Relaxed structures from a DFT study of these cases:
- Mo in place of one Ru atom in the top plane of the Ru(10-10) surface
- Mo in place of one Ru atom 0.7 Å below the Ru(10-10) surface
- Mo in place of one Ru atom 3.0 Å below the Ru(10-10) surface
- Mo in place of one Ru atom 4.6 Å below the Ru(10-10) surface

They can include metastable forms, forms that only their symmetry keeps from distorting, and reference structures, such as a clean host or a free molecule. Many lattices were held, and may come from another functional. Learned potentials proposed many of the starting structures, and made any amorphous part.

A slab (1 Mo and 59 Ru atoms), relaxed in rev-vdW-DF2 with the first 18 atoms held:
60
Lattice="8.127 0 0 0 8.5463 0 0 0 23.7" pbc="T T F"
Ru 1.355 1.068 5.5
Ru 4.064 1.068 5.5
Ru 6.772 1.068 5.5
Ru 1.355 5.341 5.5
Ru 4.064 5.341 5.5
Ru 6.772 5.341 5.5
Ru 0 3.205 6.282
Ru 2.709 3.205 6.282
Ru 5.418 3.205 6.282
Ru 0 7.478 6.282
Ru 2.709 7.478 6.282
Ru 5.418 7.478 6.282
Ru 0 1.068 7.846
Ru 2.709 1.068 7.846
Ru 5.418 1.068 7.846
Ru 0 5.341 7.846
Ru 2.709 5.341 7.846
Ru 5.418 5.341 7.846
Ru 1.354 3.205 8.598
Ru 4.063 3.205 8.596
Ru 6.773 3.205 8.596
Ru 1.354 7.478 8.603
Ru 4.066 7.478 8.594
Ru 6.77 7.478 8.594
Ru 1.354 1.071 10.179
Ru 4.064 1.068 10.177
Ru 6.772 1.068 10.177
Ru 1.354 5.339 10.179
Ru 4.064 5.342 10.177
Ru 6.772 5.342 10.177
Ru 0.004 7.478 10.941
Ru 2.704 7.478 10.941
Ru 2.71 3.205 10.954
Ru 5.417 3.205 10.953
Ru 8.125 3.205 10.954
Ru 5.418 7.478 10.962
Ru 0 1.064 12.538
Ru 2.708 1.065 12.538
Ru 5.417 1.073 12.547
Ru 0 5.346 12.538
Ru 2.708 5.346 12.538
Ru 5.418 5.338 12.547
Ru 1.354 3.205 13.306
Ru 4.061 3.205 13.311
Ru 6.774 3.205 13.311
Ru 1.354 7.478 13.307
Ru 4.082 7.478 13.307
Ru 6.753 7.478 13.306
Ru 1.354 1.069 14.856
Ru 4.07 1.061 14.857
Ru 6.764 1.06 14.857
Ru 1.354 5.341 14.856
Ru 4.071 5.35 14.858
Ru 6.764 5.35 14.858
Ru 5.417 3.205 15.543
Ru 0.008 3.205 15.553
Ru 2.7 3.205 15.553
Ru 0.041 7.479 15.559
Ru 2.666 7.479 15.56
Mo 5.417 7.478 15.588

A slab (1 Mo and 59 Ru atoms), relaxed in rev-vdW-DF2 with the first 18 atoms held:
60
Lattice="8.127 0 0 0 8.5463 0 0 0 23.7" pbc="T T F"
Ru 1.355 1.068 5.5
Ru 4.064 1.068 5.5
Ru 6.772 1.068 5.5
Ru 1.355 5.341 5.5
Ru 4.064 5.341 5.5
Ru 6.772 5.341 5.5
Ru 0 3.205 6.282
Ru 2.709 3.205 6.282
Ru 5.418 3.205 6.282
Ru 0 7.478 6.282
Ru 2.709 7.478 6.282
Ru 5.418 7.478 6.282
Ru 0 1.068 7.846
Ru 2.709 1.068 7.846
Ru 5.418 1.068 7.846
Ru 0 5.341 7.846
Ru 2.709 5.341 7.846
Ru 5.418 5.341 7.846
Ru 1.354 3.205 8.599
Ru 4.064 3.206 8.594
Ru 6.772 3.206 8.594
Ru 1.354 7.478 8.599
Ru 4.064 7.476 8.594
Ru 6.772 7.476 8.594
Ru 1.354 1.068 10.182
Ru 4.066 1.068 10.169
Ru 6.768 1.068 10.169
Ru 1.354 5.342 10.181
Ru 4.062 5.341 10.178
Ru 6.772 5.341 10.178
Ru 0 3.203 10.953
Ru 2.707 3.203 10.954
Ru 5.417 3.205 10.952
Ru 0 7.48 10.953
Ru 2.708 7.48 10.954
Ru 5.417 7.478 10.952
Ru 2.716 1.068 12.538
Ru 5.416 1.069 12.536
Ru 8.117 1.068 12.537
Ru 2.715 5.341 12.54
Ru 5.417 5.342 12.539
Ru 8.118 5.342 12.539
Ru 1.353 3.199 13.311
Ru 4.057 3.203 13.314
Ru 6.776 3.203 13.314
Ru 1.353 7.484 13.311
Ru 4.057 7.48 13.315
Ru 6.776 7.48 13.314
Ru 4.067 5.341 14.847
Ru 6.765 5.341 14.846
Mo 1.353 1.068 14.856
Ru 4.058 1.069 14.87
Ru 6.775 1.068 14.87
Ru 1.353 5.341 14.852
Ru 2.717 3.227 15.574
Ru 5.417 3.199 15.553
Ru 8.115 3.227 15.573
Ru 2.717 7.456 15.573
Ru 5.417 7.484 15.553
Ru 8.116 7.456 15.573

A slab (1 Mo and 59 Ru atoms), relaxed in rev-vdW-DF2 with the first 18 atoms held:
60
Lattice="8.127 0 0 0 8.5463 0 0 0 23.7" pbc="T T F"
Ru 1.355 1.068 5.5
Ru 4.064 1.068 5.5
Ru 6.772 1.068 5.5
Ru 1.355 5.341 5.5
Ru 4.064 5.341 5.5
Ru 6.772 5.341 5.5
Ru 0 3.205 6.282
Ru 2.709 3.205 6.282
Ru 5.418 3.205 6.282
Ru 0 7.478 6.282
Ru 2.709 7.478 6.282
Ru 5.418 7.478 6.282
Ru 0 1.068 7.846
Ru 2.709 1.068 7.846
Ru 5.418 1.068 7.846
Ru 0 5.341 7.846
Ru 2.709 5.341 7.846
Ru 5.418 5.341 7.846
Ru 1.354 3.204 8.596
Ru 4.064 3.204 8.597
Ru 6.773 3.204 8.596
Ru 1.354 7.479 8.596
Ru 4.064 7.479 8.597
Ru 6.773 7.479 8.596
Ru 1.366 1.069 10.177
Ru 4.064 1.069 10.181
Ru 6.762 1.068 10.177
Ru 1.365 5.342 10.181
Ru 4.064 5.342 10.179
Ru 6.763 5.342 10.181
Ru 0 3.21 10.949
Ru 0 7.474 10.949
Ru 2.707 3.204 10.958
Ru 5.421 3.204 10.958
Ru 2.707 7.48 10.958
Ru 5.421 7.48 10.958
Ru 2.715 1.068 12.538
Ru 5.414 1.068 12.538
Ru 0.001 5.341 12.546
Ru 2.712 5.341 12.534
Ru 5.417 5.342 12.534
Mo 0.001 1.068 12.556
Ru 1.355 3.21 13.317
Ru 4.065 3.201 13.315
Ru 6.774 3.21 13.317
Ru 1.355 7.472 13.317
Ru 4.065 7.482 13.315
Ru 6.774 7.472 13.317
Ru 1.346 1.068 14.877
Ru 4.064 1.068 14.862
Ru 6.782 1.068 14.878
Ru 1.356 5.342 14.865
Ru 4.064 5.342 14.857
Ru 6.772 5.341 14.865
Ru 0.001 3.215 15.552
Ru 2.717 3.209 15.558
Ru 5.411 3.209 15.558
Ru 0.001 7.468 15.552
Ru 2.717 7.474 15.558
Ru 5.411 7.474 15.558

A slab (1 Mo and 59 Ru atoms), relaxed in rev-vdW-DF2 with the first 18 atoms held:
60
Lattice="8.127 0 0 0 8.5463 0 0 0 23.7" pbc="T T F"
Ru 1.355 1.068 5.5
Ru 4.064 1.068 5.5
Ru 6.772 1.068 5.5
Ru 1.355 5.341 5.5
Ru 4.064 5.341 5.5
Ru 6.772 5.341 5.5
Ru 0 3.205 6.282
Ru 2.709 3.205 6.282
Ru 5.418 3.205 6.282
Ru 0 7.478 6.282
Ru 2.709 7.478 6.282
Ru 5.418 7.478 6.282
Ru 0 1.068 7.846
Ru 2.709 1.068 7.846
Ru 5.418 1.068 7.846
Ru 0 5.341 7.846
Ru 2.709 5.341 7.846
Ru 5.418 5.341 7.846
Ru 1.351 3.205 8.59
Ru 4.064 3.205 8.6
Ru 6.776 3.205 8.59
Ru 1.348 7.478 8.588
Ru 4.064 7.478 8.601
Ru 6.779 7.478 8.588
Ru 1.359 1.074 10.176
Ru 4.064 1.068 10.183
Ru 6.77 1.075 10.175
Ru 1.359 5.335 10.176
Ru 4.064 5.342 10.183
Ru 6.77 5.335 10.176
Ru 0.001 3.205 10.959
Ru 2.711 3.205 10.969
Ru 5.417 3.205 10.968
Mo 0.001 7.478 10.959
Ru 2.716 7.478 10.963
Ru 5.413 7.478 10.963
Ru 2.705 1.065 12.544
Ru 5.424 1.065 12.544
Ru 2.705 5.345 12.544
Ru 5.424 5.345 12.543
Ru 0.001 1.073 12.557
Ru 0.001 5.337 12.557
Ru 1.367 3.205 13.314
Ru 4.065 3.205 13.315
Ru 6.762 3.205 13.314
Ru 1.357 7.478 13.326
Ru 4.065 7.478 13.317
Ru 6.773 7.478 13.326
Ru 1.357 1.068 14.869
Ru 4.064 1.066 14.868
Ru 6.772 1.068 14.87
Ru 1.358 5.342 14.87
Ru 4.065 5.344 14.868
Ru 6.772 5.342 14.869
Ru 0 3.205 15.552
Ru 2.71 3.205 15.555
Ru 5.418 3.205 15.555
Ru 0.001 7.478 15.565
Ru 2.721 7.478 15.57
Ru 5.408 7.478 15.57
